Relaxed structures: Cmcm CaAg(010) on Pnma SrCO3(001)

5 cells of CaAg(010) on 3 of SrCO3(001), with [10-1] along [100]; the film is strained by +1.5% and −4.5% in the plane and +1.5% along its normal. The learned potential PET-MAD placed the film on the substrate, for up to three pairs of terminations. DFT then relaxed up to 6 Å on each side of the interface, with the rest of the substrate held and the rest of the film rigid, and the same atoms of each slab alone.

The interface (30 Ag, 30 C, 30 Ca, 90 O and 30 Sr atoms), relaxed in r2SCAN+rVV10:
210
Lattice="0 5.9142 0 -15.3223 0 0 0 0 50.4" pbc="T T F"
O -11.494 0.753 6.989
O -6.387 0.753 6.989
O -1.279 0.753 6.989
Sr -14.045 1.605 7.229
Sr -8.938 1.605 7.229
Sr -3.83 1.605 7.229
O -12.615 3.472 7.838
O -10.369 3.467 7.841
O -7.508 3.472 7.838
O -5.261 3.467 7.841
O -2.401 3.472 7.838
O -0.154 3.467 7.841
C -11.492 0.563 8.246
C -6.385 0.563 8.246
C -1.278 0.563 8.246
C -11.493 3.491 8.458
C -6.385 3.491 8.458
C -1.278 3.491 8.458
O -12.601 0.512 8.915
O -10.382 0.505 8.912
O -7.493 0.512 8.915
O -5.275 0.505 8.912
O -2.386 0.512 8.915
O -0.167 0.505 8.912
O -11.493 3.569 9.754
O -6.386 3.569 9.754
O -1.278 3.569 9.754
Sr -14.046 4.474 9.796
Sr -8.938 4.474 9.796
Sr -3.831 4.474 9.796
Sr -11.491 1.447 11.185
Sr -6.383 1.447 11.185
Sr -1.276 1.447 11.185
O -14.046 2.358 11.223
O -8.938 2.358 11.223
O -3.831 2.358 11.223
O -15.164 5.388 12.004
O -12.927 5.388 12.004
O -10.056 5.388 12.004
O -7.82 5.388 12.004
O -4.949 5.388 12.004
O -2.712 5.388 12.004
C -14.045 2.432 12.506
C -8.938 2.432 12.506
C -3.831 2.432 12.506
C -14.045 5.389 12.654
C -8.938 5.389 12.654
C -3.831 5.389 12.654
O -15.164 2.431 13.156
O -12.927 2.431 13.156
O -10.056 2.431 13.156
O -7.82 2.431 13.156
O -4.949 2.431 13.156
O -2.712 2.431 13.156
O -14.045 5.327 13.943
O -8.938 5.327 13.943
O -3.831 5.327 13.943
Sr -11.492 4.395 13.978
Sr -6.384 4.395 13.978
Sr -1.277 4.395 13.978
O -11.492 0.587 15.42
O -6.384 0.587 15.42
O -1.277 0.587 15.42
Sr -14.045 1.519 15.385
Sr -8.938 1.519 15.385
Sr -3.831 1.519 15.385
O -12.61 3.483 16.207
O -10.373 3.483 16.207
O -7.503 3.483 16.207
O -5.266 3.483 16.207
O -2.395 3.483 16.207
O -0.158 3.483 16.207
C -11.492 0.525 16.709
C -6.384 0.525 16.709
C -1.277 0.525 16.709
C -11.492 3.482 16.858
C -6.384 3.482 16.858
C -1.277 3.482 16.858
O -12.61 0.526 17.359
O -10.373 0.526 17.359
O -7.503 0.526 17.359
O -5.266 0.526 17.359
O -2.395 0.526 17.359
O -0.158 0.526 17.359
O -11.492 3.544 18.146
O -6.384 3.544 18.146
O -1.277 3.544 18.146
Sr -14.045 4.476 18.181
Sr -8.938 4.476 18.181
Sr -3.831 4.476 18.181
Sr -11.492 1.438 19.588
Sr -6.384 1.438 19.588
Sr -1.277 1.438 19.588
O -14.045 2.37 19.623
O -8.938 2.37 19.623
O -3.831 2.37 19.623
O -15.164 5.388 20.411
O -12.927 5.388 20.411
O -10.056 5.388 20.411
O -7.82 5.388 20.411
O -4.949 5.388 20.411
O -2.712 5.388 20.411
C -14.045 2.432 20.913
C -8.938 2.432 20.913
C -3.831 2.432 20.913
C -14.045 5.389 21.061
C -8.938 5.389 21.061
C -3.831 5.389 21.061
O -15.164 2.431 21.562
O -12.927 2.431 21.562
O -10.056 2.431 21.562
O -7.82 2.431 21.562
O -4.949 2.431 21.562
O -2.712 2.431 21.562
O -14.045 5.308 22.339
O -3.828 5.331 22.342
O -8.947 5.354 22.348
Sr -6.363 4.421 22.364
Sr -1.274 4.415 22.355
Sr -11.506 4.38 22.515
Sr -14.105 1.46 23.782
Sr -3.778 1.484 23.798
Sr -8.824 1.56 23.803
O -1.236 0.541 23.908
O -6.357 0.601 23.871
O -5.211 3.469 24.519
O -2.361 3.47 24.517
O -0.134 3.47 24.499
O -7.437 3.563 24.543
O -12.36 5.776 24.513
O -10.336 3.365 24.576
O -12.464 2.892 25.029
C -1.214 0.517 25.208
C -6.316 0.579 25.162
C -6.319 3.445 25.185
C -1.243 3.406 25.159
O -10.396 0.407 25.413
C -11.275 3.157 25.448
C -11.647 0.165 25.559
O -5.198 0.495 25.774
O -0.084 0.54 25.826
O -7.413 0.701 25.836
O -2.321 0.527 25.853
O -1.235 3.355 26.435
Sr -14.049 4.337 26.435
Sr -3.775 4.452 26.396
Sr -8.804 4.678 26.431
O -6.309 3.383 26.458
O -12.22 0.17 26.705
O -11.012 3.301 26.69
Ca -6.502 1.598 28.132
Ca -1.187 1.747 28.183
Ca -12.718 0.324 28.968
Ca -10.428 3.081 28.958
Ag -9.538 0.171 29.483
Ag -13.541 3.218 29.517
Ag -7.248 4.378 29.515
Ag -0.485 4.952 29.536
Ag -3.864 1.782 29.686
Ca -3.848 4.726 29.747
Ag -14.87 1.305 31.123
Ag -8.189 2.116 31.057
Ag -5.861 0.253 31.268
Ag -1.876 3.201 31.3
Ag -11.53 4.669 31.276
Ca -11.52 1.71 32.12
Ca -2.33 0.438 32.205
Ca -5.398 3.01 32.184
Ca -14.441 4.237 32.183
Ca -8.603 5.101 32.152
Ca -14.588 1.125 34.548
Ca -8.459 2.308 34.548
Ca -2.33 3.491 34.548
Ca -11.524 4.674 34.548
Ca -5.395 5.857 34.548
Ag -2.331 0.534 35.35
Ag -11.524 1.717 35.35
Ag -5.395 2.9 35.35
Ag -14.588 4.083 35.35
Ag -8.46 5.266 35.35
Ag -6.926 1.124 37.016
Ag -0.797 2.307 37.016
Ag -9.99 3.49 37.016
Ag -3.861 4.673 37.016
Ag -13.055 5.856 37.016
Ca -9.991 0.532 37.818
Ca -3.862 1.715 37.818
Ca -13.055 2.898 37.818
Ca -6.926 4.081 37.818
Ca -0.797 5.264 37.818
Ca -6.93 1.126 40.23
Ca -0.801 2.309 40.23
Ca -9.994 3.492 40.23
Ca -3.865 4.675 40.23
Ca -13.059 5.858 40.23
Ag -9.99 0.535 41.026
Ag -3.861 1.718 41.026
Ag -13.054 2.901 41.026
Ag -6.925 4.084 41.026
Ag -0.796 5.267 41.026
Ag -14.586 1.128 42.656
Ag -8.457 2.311 42.656
Ag -2.328 3.494 42.656
Ag -11.522 4.677 42.656
Ag -5.393 5.859 42.656
Ca -2.328 0.534 43.469
Ca -11.521 1.717 43.469
Ca -5.392 2.9 43.469
Ca -14.585 4.082 43.469
Ca -8.456 5.265 43.469

The strained slab of Cmcm CaAg(010) alone (30 Ag and 30 Ca atoms), relaxed in r2SCAN+rVV10:
60
Lattice="0 5.9142 0 -15.3223 0 0 0 0 28" pbc="T T F"
Ca -6.906 1.114 6.714
Ca -0.777 2.297 6.714
Ca -9.971 3.479 6.714
Ca -3.842 4.662 6.714
Ca -13.035 5.845 6.714
Ag -9.972 0.524 7.527
Ag -3.843 1.707 7.527
Ag -13.037 2.89 7.527
Ag -6.908 4.073 7.527
Ag -0.779 5.256 7.527
Ag -14.568 1.117 9.157
Ag -8.44 2.299 9.157
Ag -2.311 3.482 9.157
Ag -11.504 4.665 9.157
Ag -5.375 5.848 9.157
Ca -2.312 0.524 9.953
Ca -11.505 1.707 9.953
Ca -5.376 2.89 9.953
Ca -14.569 4.073 9.953
Ca -8.44 5.256 9.953
Ca -14.565 1.114 12.365
Ca -8.436 2.297 12.365
Ca -2.307 3.48 12.365
Ca -11.501 4.663 12.365
Ca -5.372 5.846 12.365
Ag -2.308 0.523 13.168
Ag -11.501 1.706 13.168
Ag -5.372 2.889 13.168
Ag -14.566 4.072 13.168
Ag -8.437 5.255 13.168
Ag -6.903 1.113 14.833
Ag -0.774 2.296 14.833
Ag -9.968 3.479 14.833
Ag -3.839 4.662 14.833
Ag -13.032 5.845 14.833
Ca -9.968 0.521 15.635
Ca -3.839 1.704 15.635
Ca -13.032 2.887 15.635
Ca -6.903 4.07 15.635
Ca -0.774 5.253 15.635
Ca -6.907 1.115 18.047
Ca -0.778 2.298 18.047
Ca -9.972 3.481 18.047
Ca -3.843 4.664 18.047
Ca -13.036 5.847 18.047
Ag -9.967 0.524 18.843
Ag -3.838 1.707 18.843
Ag -13.031 2.89 18.843
Ag -6.903 4.073 18.843
Ag -0.774 5.256 18.843
Ag -14.563 1.117 20.473
Ag -8.434 2.3 20.473
Ag -2.305 3.483 20.473
Ag -11.499 4.666 20.473
Ag -5.37 5.848 20.473
Ca -2.305 0.523 21.286
Ca -11.498 1.706 21.286
Ca -5.369 2.889 21.286
Ca -14.562 4.071 21.286
Ca -8.434 5.254 21.286
